Relaxed structures from a DFT study of these cases:
- Sc in place of one Al atom in the top plane of the Al/Ni-terminated NiAl(110) surface
- Sc in place of one Al atom 2.1 Å below the Al/Ni-terminated NiAl(110) surface
- Sc in place of one Al atom 4.2 Å below the Al/Ni-terminated NiAl(110) surface

They can include metastable forms, forms that only their symmetry keeps from distorting, and reference structures, such as a clean host or a free molecule. Many lattices were held, and may come from another functional. Learned potentials proposed many of the starting structures, and made any amorphous part.

A slab (35 Al, 36 Ni and 1 Sc atoms), relaxed in rev-vdW-DF2 with the first 24 atoms held:
72
Lattice="8.6358 0 0 -2.8786 8.1419 0 0 0 23.7" pbc="T T F"
Ni 0 0 5.5
Al 6.237 0.678 5.5
Ni 3.838 1.357 5.5
Al 1.439 2.035 5.5
Ni -0.96 2.714 5.5
Al 5.277 3.392 5.5
Ni 2.879 4.071 5.5
Al 0.48 4.75 5.5
Ni -1.919 5.428 5.5
Al 4.318 6.106 5.5
Ni 1.919 6.785 5.5
Al -0.48 7.463 5.5
Al 4.318 0 7.535
Ni 1.919 0.678 7.535
Al -0.48 1.357 7.535
Ni 5.757 2.035 7.535
Al 3.358 2.714 7.535
Ni 0.959 3.392 7.535
Al -1.439 4.071 7.535
Ni 4.798 4.75 7.535
Al 2.399 5.428 7.535
Ni 0 6.106 7.535
Al -2.399 6.785 7.535
Ni 3.838 7.463 7.535
Ni 0.006 0.001 9.559
Al 6.236 0.671 9.567
Ni 3.838 1.357 9.57
Al 1.44 2.043 9.567
Ni 7.67 2.713 9.559
Al 5.273 3.396 9.567
Ni 2.879 4.082 9.57
Al 0.479 4.747 9.568
Ni -1.919 5.428 9.56
Al 4.319 6.109 9.568
Ni 1.918 6.774 9.57
Al -0.476 7.46 9.567
Ni 1.922 0.684 11.588
Al -0.48 1.357 11.589
Ni 5.754 2.03 11.588
Al 3.355 2.728 11.6
Ni 0.948 3.404 11.615
Al 7.193 4.071 11.598
Ni 4.792 4.767 11.608
Al 2.399 5.428 11.628
Ni 0.006 6.089 11.608
Al -2.395 6.785 11.598
Ni 3.85 7.452 11.615
Al 1.443 8.128 11.6
Ni 0 0.01 13.617
Al 6.228 0.685 13.61
Ni 3.838 1.357 13.598
Al 1.448 2.029 13.61
Ni 7.677 2.705 13.617
Al 5.28 3.387 13.606
Ni -1.919 5.428 13.607
Al -0.483 7.469 13.606
Ni 2.876 4.081 13.679
Al 0.489 4.755 13.686
Al 4.309 6.102 13.686
Ni 1.923 6.775 13.679
Ni 1.892 0.655 15.55
Ni 5.784 2.059 15.55
Ni 0.971 3.295 15.557
Ni 4.876 4.664 15.561
Ni -0.077 6.192 15.561
Ni 3.827 7.562 15.556
Al 4.303 0.048 15.75
Al -0.48 1.357 15.793
Al 3.374 2.667 15.75
Al -1.374 4.083 15.776
Al 6.172 6.773 15.776
Sc 2.399 5.428 16.059

A slab (35 Al, 36 Ni and 1 Sc atoms), relaxed in rev-vdW-DF2 with the first 24 atoms held:
72
Lattice="8.6358 0 0 -2.8786 8.1419 0 0 0 23.7" pbc="T T F"
Ni 0 0 5.5
Al 6.237 0.678 5.5
Ni 3.838 1.357 5.5
Al 1.439 2.035 5.5
Ni -0.96 2.714 5.5
Al 5.277 3.392 5.5
Ni 2.879 4.071 5.5
Al 0.48 4.75 5.5
Ni -1.919 5.428 5.5
Al 4.318 6.106 5.5
Ni 1.919 6.785 5.5
Al -0.48 7.463 5.5
Al 4.318 0 7.535
Ni 1.919 0.678 7.535
Al -0.48 1.357 7.535
Ni 5.757 2.035 7.535
Al 3.358 2.714 7.535
Ni 0.959 3.392 7.535
Al -1.439 4.071 7.535
Ni 4.798 4.75 7.535
Al 2.399 5.428 7.535
Ni 0 6.106 7.535
Al -2.399 6.785 7.535
Ni 3.838 7.463 7.535
Ni 0.007 0.002 9.565
Al 6.239 0.67 9.558
Ni 3.838 1.352 9.563
Al 1.443 2.039 9.57
Ni 7.676 2.708 9.564
Al 5.277 3.393 9.579
Ni 2.879 4.077 9.564
Al 0.476 4.746 9.571
Ni -1.918 5.433 9.563
Al 4.316 6.115 9.558
Ni 1.913 6.783 9.565
Al -0.48 7.463 9.565
Ni 1.913 0.673 11.601
Al -0.478 1.355 11.606
Ni 5.769 1.995 11.581
Al 3.358 2.713 11.607
Ni 0.96 3.392 11.603
Al -1.439 4.072 11.607
Ni 4.786 4.79 11.582
Al 2.398 5.43 11.606
Ni 0.007 6.113 11.601
Al 6.235 6.787 11.606
Ni 3.838 7.464 11.608
Al 1.442 8.14 11.606
Ni 0.013 0.009 13.634
Ni 3.821 1.291 13.638
Ni -0.888 2.677 13.641
Ni 2.808 4.108 13.641
Al 0.445 4.753 13.65
Ni -1.901 5.494 13.638
Ni 1.906 6.776 13.634
Al -0.48 7.464 13.647
Al 6.247 0.657 13.677
Al 1.474 2.032 13.65
Sc 5.278 3.393 13.738
Al 4.309 6.129 13.677
Ni 1.925 0.673 15.588
Ni 0.96 3.393 15.584
Ni -0.005 6.112 15.588
Ni 3.839 7.464 15.622
Ni 5.787 1.975 15.713
Ni 4.768 4.81 15.713
Al -0.455 1.35 15.8
Al 3.338 2.703 15.823
Al -1.418 4.083 15.823
Al 2.374 5.436 15.8
Al -2.394 6.797 15.795
Al 1.436 8.13 15.795

A slab (35 Al, 36 Ni and 1 Sc atoms), relaxed in rev-vdW-DF2 with the first 24 atoms held:
72
Lattice="8.6358 0 0 -2.8786 8.1419 0 0 0 23.7" pbc="T T F"
Ni 0 0 5.5
Al 6.237 0.678 5.5
Ni 3.838 1.357 5.5
Al 1.439 2.035 5.5
Ni -0.96 2.714 5.5
Al 5.277 3.392 5.5
Ni 2.879 4.071 5.5
Al 0.48 4.75 5.5
Ni -1.919 5.428 5.5
Al 4.318 6.106 5.5
Ni 1.919 6.785 5.5
Al -0.48 7.463 5.5
Al 4.318 0 7.535
Ni 1.919 0.678 7.535
Al -0.48 1.357 7.535
Ni 5.757 2.035 7.535
Al 3.358 2.714 7.535
Ni 0.959 3.392 7.535
Al -1.439 4.071 7.535
Ni 4.798 4.75 7.535
Al 2.399 5.428 7.535
Ni 0 6.106 7.535
Al -2.399 6.785 7.535
Ni 3.838 7.463 7.535
Ni 3.844 1.327 9.531
Ni 2.873 4.101 9.531
Al 6.236 0.679 9.581
Al 1.428 2.032 9.571
Ni -0.96 2.714 9.57
Al 5.289 3.396 9.571
Al 0.48 4.749 9.581
Ni -1.914 5.44 9.566
Al 4.314 6.105 9.581
Ni 1.919 6.785 9.563
Al -0.476 7.465 9.581
Ni 5.751 8.13 9.566
Ni 1.887 0.622 11.638
Al -0.455 1.351 11.622
Ni 5.827 2.015 11.637
Ni 0.89 3.413 11.638
Al 7.171 4.077 11.622
Ni 4.83 4.807 11.638
Al 2.387 5.455 11.627
Ni -0.018 6.1 11.629
Al -2.399 6.785 11.622
Ni 3.855 7.47 11.629
Al 1.451 8.116 11.627
Sc 3.358 2.714 11.657
Al 6.244 0.676 13.677
Ni 3.859 1.305 13.737
Al 1.428 2.031 13.708
Ni -0.96 2.714 13.653
Al 5.288 3.398 13.708
Ni 2.857 4.123 13.737
Al 0.472 4.753 13.678
Ni -1.919 5.439 13.663
Al 4.314 6.11 13.679
Ni 1.919 6.785 13.678
Al -0.477 7.46 13.679
Ni 5.756 8.131 13.663
Ni 1.922 0.662 15.625
Ni 5.764 2.019 15.623
Ni 0.951 3.409 15.623
Ni 4.793 4.765 15.625
Ni -0.008 6.103 15.612
Ni 3.844 7.467 15.612
Al -0.475 1.361 15.81
Al 3.357 2.714 15.813
Al 7.19 4.067 15.81
Al 6.236 6.785 15.822
Al 2.391 5.45 15.857
Al 1.446 8.12 15.857
